Relaxed structures: amorphous SiO2/HfO2 with an oxide layer of 50% B and 50% Be

Each slab has the added oxide between SiO2 below and HfO2 above. Learned potentials melted, quenched and relaxed it. DFT then relaxed only its middle, for up to 12 steps.

A slab (B4Be4Hf24O106Si24), relaxed in r2SCAN:
162
Lattice="10.5 0 0 0 10.5 0 0 0 28" pbc="T T F"
O 7.549 8.555 5.205
O 10.416 8.448 5.342
O 9.002 6.321 5.386
O 5.518 10.246 5.549
O 6.22 2.295 5.736
Si 8.935 7.883 5.746
O 3.552 1.296 5.846
O 8.865 1.651 5.929
O 2.024 6.709 5.999
O 2.268 9.375 5.958
O 0.997 1.225 6.075
O 0.493 4.634 6.145
Si 5.123 1.172 6.227
O 8.237 4.099 6.196
Si 1.264 8.144 6.245
Si 6.49 9.203 6.284
Si 7.66 2.62 6.448
Si 9.44 5.14 6.414
Si 2.34 0.419 6.48
Si 10.136 1.412 6.9
Si 1.809 5.321 6.865
O 5.609 8.139 7.139
O 3.163 4.462 7.167
O 7.305 10.165 7.332
O 8.773 8.165 7.354
O 9.89 0.076 7.778
O 0.75 8.021 7.794
O 5.156 1.197 7.864
O 10.246 2.674 7.928
O 9.471 5.821 7.892
O 2.434 0.303 8.09
O 7.465 2.416 8.053
Si 8.641 9.618 8.056
O 1.423 5.681 8.418
O 5.323 3.706 8.565
Si 4.047 4.688 8.559
O 4.529 6.225 8.571
Si 0.167 6.698 8.591
Si 5.025 7.752 8.615
Si 6.013 2.256 8.761
O 3.753 8.69 9.032
Si 2.731 9.891 9.404
Si 10.235 2.907 9.545
O 8.455 9.451 9.649
O 6.196 7.999 9.693
O 3.438 4.322 10.017
O 1.084 3.574 10.124
O 10.25 7.029 10.082
O 1.315 9.637 10.102
O 9.109 3.894 10.191
O 10.093 1.446 10.267
O 6.188 1.743 10.258
O 3.627 0.175 10.509
Be 0.245 0.039 10.586
Si 7.306 8.739 10.581
Si 2.382 3.71 11.067
Si 9.522 6.935 11.521
O 8.037 7.604 11.456
O 6.671 9.922 11.477
B 9.404 4.111 11.563
Si 6.246 0.969 11.668
O 2.597 2.216 11.668
Be 9.833 1.639 11.848
Si 3.373 0.842 11.943
O 9.431 5.414 12.033
O 10.273 0.105 12.119
O 9.712 3.057 12.347
O 2.388 4.636 12.399
O 4.864 1.111 12.484
O 10.385 7.907 12.502
O 7.278 1.761 12.623
O 2.623 10.423 13.03
Si 10.222 9.366 13.175
O 6.712 4.254 13.569
O 4.551 5.247 13.829
O 8.764 9.492 13.806
Si 6.955 2.682 13.933
Si 3.02 4.645 13.916
B 5.884 5.215 14.115
B 2.213 9.829 14.19
O 0.855 9.522 14.322
O 3.058 3.187 14.628
O 2.13 5.648 14.835
O 5.673 2.267 14.871
O 6.441 6.194 14.943
O 8.108 2.392 15.012
B 8.143 9.622 14.983
O 6.877 9.037 15.104
Be 4.174 2.307 15.204
Be 6.183 7.668 15.296
O 2.942 9.51 15.273
O 8.631 10.213 16.119
O 3.696 1.627 16.533
Hf 7.075 2.484 16.693
Hf 1.514 5.791 16.687
O 0.38 7.583 16.676
O 0.471 3.974 16.767
O 8.236 4.282 16.833
O 5.611 7.731 16.786
O 5.75 4.107 16.855
O 8.134 7.495 16.946
Hf 1.756 9.138 16.904
O 0.961 0.611 16.959
O 6.18 0.624 17.045
Hf 1.924 2.503 17.235
Hf 7.024 5.8 17.213
Hf 7.092 9.319 17.244
O 2.885 4.444 17.409
O 2.796 7.246 17.397
O 8.609 2.088 18.044
O 3.333 9.597 18.123
Hf 9.872 0.532 18.292
Hf 4.541 0.759 18.268
Hf 9.621 4.062 18.298
Hf 9.629 7.535 18.345
Hf 4.508 3.964 18.42
Hf 4.401 7.801 18.376
O 8.577 9.434 18.608
O 0.467 5.818 18.699
O 5.489 5.897 18.749
O 3.208 2.302 18.812
O 0.515 2.371 18.824
O 5.814 2.404 18.824
O 8.404 5.809 18.752
O 0.588 9.235 18.754
O 5.748 9.346 18.859
O 4.61 0.602 20.469
O 9.86 0.601 20.461
O 4.605 4.106 20.471
O 9.857 4.109 20.462
O 4.606 7.603 20.471
O 9.857 7.601 20.461
O 1.887 0.598 20.66
O 7.135 0.6 20.662
O 1.885 4.097 20.663
O 7.132 4.101 20.666
O 1.885 7.597 20.665
O 7.134 7.6 20.667
Hf 0.775 2.347 20.945
Hf 0.771 5.848 20.948
Hf 0.774 9.346 20.946
Hf 6.022 2.35 20.955
Hf 6.02 5.851 20.956
Hf 6.023 9.351 20.955
Hf 8.611 0.599 22.047
Hf 8.609 4.101 22.049
Hf 8.611 7.599 22.05
Hf 3.357 0.597 22.053
Hf 3.355 4.096 22.055
Hf 3.357 7.596 22.055
O 4.653 2.35 22.427
O 9.905 2.353 22.415
O 4.65 5.851 22.43
O 9.903 5.853 22.422
O 4.652 9.349 22.426
O 9.905 9.349 22.417
O 2.21 2.345 22.477
O 7.465 2.349 22.476
O 2.209 5.845 22.478
O 7.463 5.85 22.48
O 2.21 9.348 22.477
O 7.464 9.352 22.477

A slab (B4Be4Hf24O106Si24), relaxed in r2SCAN:
162
Lattice="10.5 0 0 0 10.5 0 0 0 28" pbc="T T F"
O 5.884 4.93 5.172
O 6.747 2.186 5.259
O 7.482 9.965 5.325
O 4.007 6.961 5.457
O 6.456 7.503 5.47
O 4.28 2.982 5.621
O 2.395 1.121 5.741
O 2.08 8.963 5.665
Si 5.82 3.424 5.828
O 1.711 3.65 5.825
O 1.597 6.34 5.794
Si 5.43 6.338 5.9
Si 7.099 0.85 6.125
Si 2.645 7.499 6.146
Si 7.484 8.54 6.136
O 9.919 5.189 6.244
O 8.898 7.745 6.183
Si 2.865 2.581 6.261
Si 1.023 4.974 6.436
Si 1.762 10.338 6.495
O 0.201 0.15 6.825
O 5.765 0.5 7.025
O 8.332 1.097 7.145
Si 9.241 6.435 7.073
O 6.34 3.605 7.369
O 5.428 6.012 7.515
O 7.07 8.876 7.684
O 7.943 5.783 7.765
O 2.886 7.628 7.751
O 3.097 2.569 7.861
O 2.472 10.2 7.939
Si 9.657 0.679 7.955
O 1.308 4.886 8.038
Si 6.574 5.019 8.152
O 10.321 6.966 8.195
Si 6.027 9.979 8.275
O 10.076 2.051 8.749
Si 3.154 8.936 8.673
O 4.735 9.194 8.803
Si 0.504 5.806 9.083
O 9.318 10.107 9.176
Si 3.1 2.6 9.486
O 9.982 4.661 9.596
O 6.784 10.477 9.61
O 6.514 4.767 9.706
Si 0.027 3.118 9.858
O 3.479 1.126 10.039
O 1.632 3.035 10.039
O 4.209 3.611 10.087
O 2.65 9.093 10.225
O 1.335 6.455 10.277
Si 8.128 9.784 10.287
Si 5.524 4.187 10.855
O 7.948 8.272 10.861
Si 3.069 10.447 11.065
O 9.765 2.979 11.277
O 8.234 0.204 11.669
O 6.364 3.045 11.655
O 5.216 5.415 11.818
O 8.232 5.47 11.939
Si 1.205 6.416 11.885
O 1.907 0.504 12.026
O 4.38 10.132 11.984
Si 9.329 4.311 12.141
Be 4.184 6.412 12.256
O 4.964 7.805 12.283
B 5.209 9.131 12.343
O 0.283 5.114 12.354
O 2.657 6.026 12.519
Hf 7.332 7.154 12.544
O 0.624 7.779 12.496
B 7.249 0.143 12.598
O 6.521 9.433 12.778
Si 6.924 2.799 13.159
O 2.398 2.864 13.339
O 8.538 3.299 13.269
O 6.928 1.181 13.409
Si 1.846 1.353 13.432
O 0.3 1.285 13.951
O 8.724 7.348 14.062
Be 9.785 2.469 14.151
O 6.024 3.537 14.231
Hf 2.025 4.681 14.267
O 6.259 6.791 14.288
Hf 0.294 7.956 14.434
O 2.741 0.458 14.475
O 0.144 3.824 14.55
O 2.478 8.531 14.735
B 3.177 9.708 14.738
O 3.889 5.521 14.786
O 1.001 6.271 15.023
O 4.527 9.504 15.079
O 10.012 9.655 15.28
Be 10.436 0.693 15.475
Hf 4.39 7.343 15.492
O 9.175 2.269 15.613
Hf 4.816 3.757 15.796
Hf 7.603 6.593 15.785
Si 9.759 3.757 15.922
O 2.709 3.72 16.021
O 8.679 4.932 16.09
Be 8.765 9.399 16.163
O 5.18 1.934 16.393
O 7.594 10.313 16.36
Hf 5.698 0.057 16.463
O 6.119 7.847 16.614
O 6.066 5.157 16.678
O 0.651 0.983 16.789
O 8.797 7.919 16.806
O 0.307 3.985 17.161
O 3.803 7.168 17.329
Hf 2.319 3.989 18.009
O 4.375 4.317 18.003
B 5.486 5.165 17.961
O 4.77 9.846 18.024
Hf 10.441 1.112 18.529
Hf 5.265 8.008 18.493
O 10.069 9.636 18.74
O 9.116 2.587 18.801
Hf 8.9 8.082 18.849
Hf 9.859 4.445 18.908
O 5.984 5.984 18.907
O 1.364 5.414 18.992
O 8.84 6.067 18.961
O 1.548 2.444 19.062
O 7.11 8.924 19.066
O 0.191 0.667 20.723
O 5.442 0.665 20.725
O 0.187 4.155 20.733
O 5.438 4.154 20.727
O 0.189 7.653 20.723
O 5.44 7.655 20.721
O 2.715 0.657 20.914
O 7.965 0.661 20.921
O 2.712 4.154 20.927
O 7.963 4.158 20.93
O 2.711 7.651 20.912
O 7.962 7.659 20.918
Hf 1.595 2.405 21.213
Hf 6.847 2.408 21.215
Hf 1.595 5.902 21.212
Hf 6.847 5.907 21.21
Hf 1.6 9.405 21.2
Hf 6.85 9.409 21.208
Hf 4.181 0.654 22.304
Hf 9.435 0.658 22.308
Hf 4.183 4.152 22.31
Hf 9.431 4.157 22.316
Hf 4.18 7.652 22.3
Hf 9.431 7.658 22.305
O 0.223 2.404 22.687
O 3.032 2.4 22.739
O 5.471 2.406 22.684
O 8.284 2.407 22.744
O 0.222 5.909 22.684
O 3.033 5.907 22.736
O 5.471 5.906 22.677
O 8.282 5.912 22.738
O 0.223 9.409 22.667
O 3.032 9.402 22.725
O 5.471 9.405 22.672
O 8.284 9.408 22.736

A slab (B4Be4Hf24O106Si24), relaxed in r2SCAN:
162
Lattice="10.5 0 0 0 10.5 0 0 0 28" pbc="T T F"
O 0.84 8.941 5.191
O 9.098 7.178 5.433
O 5.346 7.885 5.51
O 3.725 9.862 5.454
O 6.382 10.398 5.644
O 8.989 4.465 5.695
O 1.665 0.791 5.758
O 8.192 1.866 5.85
O 2.261 3.598 5.922
O 4.191 5.452 5.886
O 6.791 5.821 5.91
Si 2.143 9.735 5.895
Si 9.937 8.491 5.97
Si 5.168 9.394 6.077
O 8.937 9.77 6.059
Si 8.383 5.905 6.18
Si 5.375 6.476 6.308
Si 7.77 0.373 6.358
Si 1.586 2.216 6.52
Si 9.028 3.075 6.547
O 0.037 2.566 6.726
Si 2.922 4.879 6.714
O 1.899 6.135 6.953
O 2.336 8.826 7.256
O 10.449 7.977 7.424
Si 1.474 7.513 7.732
O 5.347 9.317 7.706
O 8.534 5.994 7.805
O 2.355 1.893 7.906
O 5.153 6.781 7.905
O 7.542 0.557 7.954
O 8.458 3.424 8.045
O 3.437 4.273 8.145
Si 5.214 8.133 8.821
Si 8.52 4.809 8.915
Si 2.932 2.97 8.96
O 1.686 7.375 9.32
O 6.847 8.59 9.291
Si 7.316 10.178 9.315
O 9.852 4.824 9.808
O 1.665 3.459 9.864
O 3.885 2.153 9.972
O 7.255 4.952 9.962
O 6.182 0.563 10.075
O 4.578 8.074 10.279
O 8.635 10.364 10.255
O 0.466 9.471 10.436
Si 1.051 7.988 10.692
O 0.047 1.622 10.937
Si 9.98 0.083 11.113
Si 1.083 2.822 11.225
O 10.478 6.9 11.216
Si 9.988 5.394 11.31
Si 3.587 1.44 11.417
O 3.209 10.373 11.424
Si 7.07 5.303 11.566
Si 6.356 0.547 11.688
Si 5.492 8.13 11.7
O 6.306 6.732 11.769
O 2.086 8.06 11.891
O 0.441 4.175 12.024
O 6.411 9.447 11.983
O 2.366 2.305 12.089
O 8.605 5.415 12.111
O 5.013 1.468 12.204
O 7.4 1.526 12.367
O 6.326 4.181 12.473
Si 2.991 9.206 12.59
O 9.942 10.311 12.697
Be 6.341 2.569 12.842
O 4.362 8.342 12.825
Be 0.716 4.503 13.627
O 1.034 5.927 13.839
O 2.393 9.811 13.903
B 9.593 10.15 14.009
Be 6.234 4.322 14.172
O 5.823 2.717 14.337
O 8.371 9.572 14.263
B 1.659 6.913 14.48
O 0.406 3.491 14.655
O 2.99 6.989 14.726
O 7.723 4.533 14.75
O 6.239 7.97 14.829
O 5.143 5.094 15.028
Be 1.441 9.51 15.049
O 10.464 10.479 15.032
B 4.981 1.972 15.126
O 0.888 7.922 15.09
O 5.082 0.615 15.246
Si 7.659 8.541 15.269
Hf 4.691 6.964 15.596
O 8.633 7.315 15.655
B 7.927 5.065 15.915
O 4.11 2.661 15.977
Hf 0.306 3.655 16.504
Hf 10.331 7.088 16.644
O 1.886 9.783 16.595
O 9.146 5.079 16.708
O 7.343 9.383 16.69
O 6.869 5.471 16.768
O 1.516 2.06 16.865
Hf 5.278 4.003 16.886
O 1.232 5.504 16.873
Hf 5.557 10.479 17.038
Hf 0.175 0.441 17.125
O 6.358 2.08 17.118
O 9.402 2.291 17.083
O 4.453 8.698 17.086
O 4.234 5.898 17.297
O 10.04 8.987 17.271
Hf 2.825 9.234 18.208
O 4.036 0.486 18.289
Hf 7.876 1.951 18.381
Hf 2.805 2.098 18.384
O 3.997 3.731 18.443
Hf 2.619 5.478 18.381
Hf 7.911 5.776 18.491
O 9.421 7.064 18.535
Hf 8.376 9.016 18.474
O 9.246 0.357 18.627
O 1.947 7.395 18.725
O 6.773 0.181 18.846
O 1.506 0.356 18.877
O 1.457 3.794 18.878
O 7.084 3.865 18.87
O 6.87 7.403 18.885
O 2.748 2.076 20.53
O 7.996 2.087 20.522
O 2.75 5.582 20.529
O 7.999 5.573 20.522
O 2.746 9.078 20.53
O 7.994 9.075 20.521
O 0.222 2.08 20.716
O 5.47 2.08 20.717
O 0.225 5.581 20.721
O 5.473 5.579 20.715
O 0.22 9.08 20.716
O 5.468 9.08 20.717
Hf 1.339 0.33 21.012
Hf 6.586 0.33 21.005
Hf 1.342 3.83 21.012
Hf 6.593 3.83 21.007
Hf 1.341 7.331 21.014
Hf 6.588 7.33 21.004
Hf 4.007 2.078 22.112
Hf 9.254 2.079 22.106
Hf 4.01 5.578 22.11
Hf 9.254 5.577 22.108
Hf 4.004 9.078 22.113
Hf 9.252 9.078 22.105
O 2.713 0.328 22.484
O 5.156 0.329 22.537
O 7.963 0.331 22.47
O 10.403 0.329 22.534
O 2.718 3.831 22.482
O 5.16 3.829 22.535
O 7.965 3.832 22.483
O 10.407 3.828 22.536
O 2.716 7.331 22.486
O 5.158 7.328 22.534
O 7.964 7.327 22.474
O 10.405 7.331 22.537

A slab (B4Be4Hf24O106Si24), relaxed in r2SCAN:
162
Lattice="10.5 0 0 0 10.5 0 0 0 28" pbc="T T F"
O 9.739 0.756 5.088
O 1.187 9.284 5.218
O 9.006 8.667 5.416
O 8.738 3.546 5.515
O 8.251 6.157 5.5
Si 10.173 9.781 5.675
O 3.973 8.956 5.817
O 6.047 0.08 5.933
O 2.245 6.961 5.875
Si 9.345 2.083 5.999
O 5.645 2.652 6.025
O 3.972 4.904 6.024
O 6.487 8.022 6.086
Si 2.411 8.58 6.09
Si 8.047 7.609 6.213
Si 8.325 4.835 6.437
O 3.032 2.526 6.543
Si 5.438 9.182 6.493
Si 6.451 1.424 6.737
O 0.265 2.458 6.665
Si 4.377 3.445 6.656
Si 2.793 5.747 6.803
O 8.058 1.578 6.859
Si 1.647 2.975 7.297
O 1.712 4.614 7.275
O 6.914 4.845 7.284
O 10.213 9.863 7.295
O 9.506 5.06 7.549
O 2.159 9.079 7.626
O 8.411 7.379 7.822
O 3.34 6.514 8.116
O 5.422 9.258 8.136
O 4.755 3.789 8.217
O 0.404 7.352 8.219
Si 0.667 8.96 8.239
O 5.941 1.275 8.27
Si 9.608 6.411 8.448
O 1.731 2.239 8.727
Si 6.05 4.673 8.665
Si 6.133 10.4 9.104
O 5.442 5.997 9.38
O 7.791 10.301 9.459
Si 3.873 6.28 9.631
O 0.612 9.614 9.668
O 7.147 4.177 9.761
O 9.71 1.733 9.879
O 9.156 5.994 9.947
Si 0.776 2.315 10.045
O 5.435 0.132 10.537
Si 8.732 0.597 10.531
O 0.816 3.87 10.465
O 3.127 5.069 10.472
O 3.606 7.629 10.499
Si 8.053 5.087 10.801
O 1.437 1.233 11.087
Si 0.932 10.199 11.119
O 1.276 6.632 11.209
Si 1.675 5.017 11.258
O 8.906 3.944 11.619
O 9.821 10.292 11.601
Si 2.472 7.677 11.663
O 7.708 0.92 11.776
O 7.226 5.931 11.834
O 1.903 9.182 11.839
Si 6.192 0.171 11.975
O 6.366 9.171 12.444
O 1.452 4.652 12.81
B 9.274 3.712 12.878
O 5.518 1.137 13.052
Be 6.501 6.16 13.139
O 3.025 7.279 13.1
O 9.662 2.445 13.297
O 5.111 5.685 13.531
Be 7.232 8.603 13.483
Hf 9.428 0.495 13.684
O 9.263 4.594 13.944
O 0.72 10.387 13.94
O 7.28 7.193 14.125
Si 3.913 6.456 14.217
O 8.335 9.447 14.228
Si 5.787 1.685 14.562
Hf 0.862 5.442 14.562
O 7.225 2.47 14.672
O 4.491 2.583 14.854
O 10.383 7.116 14.969
O 2.739 5.695 15.059
O 4.586 7.553 15.233
Hf 8.944 3.124 15.45
Hf 8.599 7.759 15.483
O 3.1 9.381 15.546
O 5.896 0.466 15.619
Hf 1.601 0.058 15.671
O 9.656 1.171 15.735
O 2.453 1.798 15.819
B 3.561 2.624 15.861
B 4.153 8.619 15.918
O 0.132 4.347 16.107
O 3.786 3.457 16.9
O 8.367 6.519 17.013
O 4.809 8.893 17.119
O 8.008 9.162 17.085
O 0.552 9.472 17.082
O 8.335 3.729 17.233
Hf 6.107 0.065 17.548
Hf 9.469 0.328 17.75
Hf 9.798 5.211 17.802
O 7.676 1.337 18.043
O 1.313 6.071 18.099
O 4.743 1.222 18.302
Be 7.483 2.935 18.322
O 3.645 6.173 18.274
O 0.208 1.571 18.472
B 2.518 5.471 18.476
Hf 4.435 3.084 18.706
Hf 4.619 7.779 18.846
Hf 7.89 7.811 18.751
Hf 0.842 8.143 18.761
O 6.289 6.739 18.907
O 6.267 3.649 19.016
O 9.693 6.853 19.062
O 2.615 4.258 19.187
O 2.673 8.804 19.194
O 6.256 9.303 19.222
O 9.67 9.396 19.244
O 9.955 3.973 19.303
Be 0.369 2.721 19.41
O 0.922 2.811 20.898
O 4.447 2.812 20.9
O 7.935 2.809 20.904
O 0.937 8.062 20.896
O 4.456 8.063 20.893
O 7.946 8.06 20.899
O 0.937 0.089 21.089
O 4.442 0.09 21.087
O 7.94 0.09 21.096
O 0.939 5.337 21.096
O 4.444 5.338 21.097
O 7.94 5.34 21.102
Hf 2.689 4.231 21.381
Hf 6.192 4.225 21.39
Hf 9.686 4.224 21.387
Hf 2.691 9.48 21.373
Hf 6.193 9.476 21.377
Hf 9.688 9.475 21.38
Hf 0.934 1.562 22.481
Hf 4.439 1.561 22.482
Hf 7.936 1.562 22.489
Hf 0.943 6.814 22.482
Hf 4.447 6.816 22.481
Hf 7.945 6.816 22.488
O 2.681 2.861 22.848
O 2.697 8.114 22.845
O 2.687 0.421 22.899
O 6.184 0.416 22.905
O 9.689 0.416 22.907
O 6.186 2.859 22.866
O 9.68 2.859 22.865
O 2.693 5.674 22.905
O 6.192 5.67 22.913
O 9.695 5.669 22.911
O 6.197 8.112 22.857
O 9.693 8.111 22.859

A slab (B4Be4Hf24O106Si24), relaxed in r2SCAN:
162
Lattice="10.5 0 0 0 10.5 0 0 0 28" pbc="T T F"
O 8.508 2.124 5.296
O 2.84 7.321 5.346
O 8 7.351 5.307
O 0.157 7.94 5.264
O 0.565 1.267 5.451
O 5.884 2.443 5.536
O 5.411 6.386 5.511
O 2.162 9.77 5.46
O 3.276 1.653 5.667
O 7.429 4.682 5.665
O 9.048 9.944 5.662
Si 1.643 8.293 5.843
Si 9.534 1 5.929
Si 9.2 8.319 5.913
Si 7.337 3.072 5.97
Si 6.974 6.236 5.983
Si 1.981 0.748 6.076
Si 3.934 6.487 6.206
O 3.195 5.057 6.431
Si 4.66 1.943 6.486
O 4.979 0.571 7.301
O 1.437 8.235 7.44
O 9.583 1.3 7.533
O 9.196 7.953 7.516
O 7.467 2.858 7.578
O 4.41 3.12 7.575
O 7.012 6.582 7.584
O 4.149 7.168 7.647
O 1.915 0.639 7.721
Si 3.121 4.091 7.719
O 1.792 3.168 7.851
O 7.395 0.229 8.148
Si 8.22 1.629 8.336
Si 8.152 7.243 8.544
Si 5.835 0.018 8.554
Si 1.863 1.843 8.813
Si 1.415 8.231 9.012
O 5.366 9.041 8.981
O 3.112 4.981 9.05
Si 4.317 7.818 9.109
O 8.596 6.061 9.55
O 0.882 6.813 9.607
O 2.919 8.475 9.568
O 0.468 9.361 9.649
O 7.776 8.409 9.667
O 5.724 1.119 9.755
O 3.194 1.94 9.765
O 8.507 1.499 9.898
O 0.687 1.859 9.914
O 4.659 6.642 10.224
O 9.002 3.821 10.543
Si 3.616 5.394 10.517
Si 8.756 5.342 10.985
Si 8.698 2.406 11.187
Si 3.577 2.522 11.248
O 4.221 4.03 11.172
Si 0.959 6.582 11.226
Si 7.813 8.954 11.221
Si 6.083 1.101 11.326
Si 0.31 9.411 11.268
Si 0.897 1.662 11.53
O 2.382 5.848 11.478
O 9.25 9.644 11.563
O 6.726 10.145 11.588
O 10.139 5.791 11.706
O 1.234 0.117 11.79
O 7.17 2.307 11.871
O 0.898 8.048 11.928
O 4.674 1.57 11.981
O 2.148 2.555 12.048
O 7.504 5.173 12.037
O 9.928 1.993 12.153
O 7.642 7.723 12.215
Be 7.157 3.873 12.989
Hf 6.62 6.586 13.492
O 5.218 7.942 13.477
O 5.895 4.58 13.783
O 8.336 3.444 13.947
O 0.572 10.281 14.31
O 2.918 9.428 14.367
B 1.638 9.373 14.532
O 5.8 2.446 14.576
O 5.314 0.186 14.688
B 6.199 1.169 14.834
O 0.498 5.614 14.77
Be 8.531 2.19 14.89
B 5.57 3.751 14.862
O 8.029 6.256 14.865
O 7.569 0.965 15.087
Hf 4.711 8.85 15.12
B 10.368 9.395 15.098
O 0.83 8.352 15.214
Hf 9.365 4.68 15.257
O 5.632 6.934 15.785
O 9.239 9.466 15.762
O 9.529 2.635 15.961
O 5.187 4.158 16.095
Be 7.908 10.21 16.081
O 6.646 9.148 16.293
O 2.968 7.6 16.38
Hf 1.057 6.453 16.471
O 3.111 1.855 16.6
Be 4.332 1.001 16.878
Hf 7.476 6.626 16.906
O 9.559 7.115 16.878
O 8.092 4.638 16.964
O 2.666 5.077 17.033
Hf 4.359 6.157 17.11
O 0.158 4.718 17.156
O 5.814 1.325 17.342
O 4.217 9.951 17.283
O 0.908 9.931 17.678
Hf 2.536 3.207 17.791
O 8.223 10.41 17.782
Hf 9.623 3.225 17.901
Hf 6.182 3.468 17.924
Hf 9.707 8.897 17.927
O 6.046 5.551 18.015
Hf 2.577 8.921 18.007
Hf 6.324 9.929 18.109
O 1.027 7.529 18.437
O 0.837 2.384 18.506
O 4.262 7.574 18.547
O 7.734 7.897 18.483
O 7.839 2.548 18.554
O 4.348 2.995 18.598
O 2.619 3.723 20.137
O 6.116 3.73 20.135
O 9.617 3.724 20.132
O 2.619 8.972 20.136
O 6.117 8.979 20.133
O 9.614 8.975 20.133
O 2.616 1.194 20.329
O 6.116 1.202 20.327
O 9.617 1.197 20.329
O 2.616 6.444 20.33
O 9.617 6.447 20.324
O 6.117 6.452 20.334
Hf 0.868 2.311 20.619
Hf 4.366 2.315 20.618
Hf 7.867 2.316 20.616
Hf 0.867 7.561 20.616
Hf 4.365 7.564 20.62
Hf 7.867 7.566 20.616
Hf 2.616 4.975 21.722
Hf 6.116 4.978 21.721
Hf 9.616 4.977 21.716
Hf 2.616 10.225 21.721
Hf 6.116 10.229 21.717
Hf 9.615 10.226 21.718
O 0.866 0.873 22.148
O 4.366 0.874 22.145
O 7.865 0.876 22.142
O 0.866 3.681 22.09
O 4.367 3.683 22.093
O 7.867 3.683 22.09
O 0.864 6.124 22.145
O 4.364 6.124 22.148
O 7.869 6.126 22.143
O 0.865 8.931 22.087
O 4.368 8.933 22.094
O 7.867 8.934 22.091

A slab (B4Be4Hf24O106Si24), relaxed in r2SCAN:
162
Lattice="10.5 0 0 0 10.5 0 0 0 28" pbc="T T F"
O 2.934 7.616 5.118
O 2.021 5.082 5.271
O 2.283 10.496 5.486
O 10.009 3.853 5.637
O 4.697 5.555 5.676
Si 3.159 6.142 5.802
O 1.854 2.555 5.891
O 7.084 4.106 5.892
Si 2.674 8.983 6
Si 1.091 3.98 6.07
O 6.705 0.15 6.25
O 9.384 10.019 6.447
Si 2.622 1.268 6.47
O 4.266 1.364 6.458
Si 8.585 3.684 6.483
Si 6.032 5.204 6.566
O 4.204 9.258 6.577
O 8.49 2.088 6.827
O 6.965 6.523 6.82
O 1.292 8.655 6.831
Si 5.177 0.056 6.857
Si 8.154 0.487 6.978
O 9.471 7.399 7.05
Si 10.236 8.835 7.243
O 2.877 6.383 7.389
O 1.141 4.42 7.636
O 8.774 4.814 7.664
Si 8.352 6.4 7.682
O 2.164 1.002 8.03
O 5.543 4.683 8.04
O 5.476 10.496 8.42
Si 2.068 5.465 8.452
O 8.065 0.122 8.556
O 10.206 9.215 8.823
O 0.948 6.52 9.128
O 7.925 6.848 9.151
O 3.258 4.914 9.429
Si 4.899 5.088 9.477
Si 6.551 10.277 9.513
Si 2.345 1.586 9.575
O 1.165 2.732 9.632
O 9.31 2.42 9.688
O 5.279 6.664 9.675
Si 0.348 7.896 9.856
Si 8.5 1.1 10.039
O 3.696 2.144 10.22
Si 6.714 7.217 10.166
O 6.615 8.863 10.154
O 6.912 1.07 10.41
B 0.064 2.512 10.365
O 1.918 0.352 10.488
O 5.734 4.244 10.595
O 1.623 8.409 10.677
O 9.733 7.616 10.971
O 9.256 0.185 11.075
O 7.117 6.768 11.624
Si 1.839 9.704 11.599
O 0.129 2.239 11.683
Be 3.797 2.311 11.745
Si 5.721 4.192 12.242
Si 10.1 0.842 12.371
O 3.107 9.364 12.476
O 5.115 2.689 12.568
O 4.808 5.447 12.632
Hf 8.61 7.642 12.608
O 0.684 10.179 12.623
O 2.854 1.94 12.938
O 5.409 9.648 13.127
O 7.088 4.261 13.185
O 7.801 9.268 13.206
O 9.26 1.191 13.614
O 2.91 4.527 13.716
Si 4.062 8.904 13.68
B 6.648 9.806 13.906
O 6.704 0.824 14.023
O 3.931 7.355 14.018
Si 2.346 3.064 14.097
Si 4.071 5.653 14.161
O 9.886 8.039 14.194
Hf 4.727 1.254 14.264
O 7.846 6.588 14.287
Be 8.065 1.372 14.429
Si 7.05 5.206 14.547
O 0.859 2.983 14.61
O 1.247 6.661 14.608
O 5.506 5.318 14.983
B 0.128 7.205 15.009
O 3.793 9.918 14.983
O 3.41 2.471 15.231
O 6.569 9.205 15.207
Hf 8.345 8.476 15.634
Be 2.28 6.782 15.669
O 3.379 5.743 15.792
O 8.361 1.843 15.895
O 7.688 4.565 15.926
Be 0.562 3.078 16.131
O 5.432 1.784 16.163
O 9.173 10.151 16.172
B 9.413 0.974 16.308
O 10.05 7.055 16.278
O 0.07 1.487 16.799
O 2.272 7.823 16.804
Hf 6.892 2.837 16.961
O 1.962 3.563 16.97
O 10.084 4.118 16.984
Hf 3.754 9.328 17.117
O 5.019 7.659 17.25
Hf 3.528 2.294 17.349
O 7.74 7.434 17.265
O 2.656 0.52 17.373
Hf 8.894 5.656 17.384
Hf 4.255 5.888 17.608
O 5.36 4.212 17.726
O 5.329 10.092 18.097
O 0.318 9.316 18.436
O 7.35 2.043 18.612
Hf 0.884 4.034 18.62
Hf 1.233 7.651 18.572
Hf 6.471 8.364 18.643
Hf 0.732 0.731 18.747
O 2.563 5.722 18.719
O 10.325 5.969 18.898
O 2.178 2.375 18.984
O 7.816 5.005 18.977
O 3.042 8.787 18.972
O 4.721 2.181 19.071
O 7.7 9.797 19.111
O 10.181 2.439 19.241
O 5.06 6.248 19.67
Hf 6.101 0.699 19.786
Hf 6.064 4.212 19.925
O 7.527 7.486 20.21
O 1.985 0.365 20.444
O 5.513 9.056 20.445
O 9.996 0.34 20.567
O 1.621 4.221 20.569
O 1.839 7.48 20.584
Hf 3.197 2.228 20.706
Hf 8.836 5.908 20.823
O 9.882 7.699 20.822
Hf 8.803 2.086 20.858
O 6.878 2.807 20.946
O 4.245 4.047 20.858
Hf 3.139 5.841 20.883
Hf 3.428 9.265 20.892
O 4.424 0.689 21.13
O 9.491 4.004 21.063
O 7.495 0.502 21.227
Hf 8.498 9.208 21.229
O 6.927 5.421 21.603
Hf 6.053 7.285 21.682
O 4.058 7.432 21.944
Hf 0.804 0.438 22.157
Hf 0.628 4.053 22.263
Hf 0.742 7.591 22.282
O 2.016 2.27 22.369
O 2.097 9.316 22.522
O 10.012 2.088 22.551
O 2.008 5.696 22.592
O 10.032 5.879 22.604
O 7.329 8.412 22.634
O 10.07 9.349 22.707
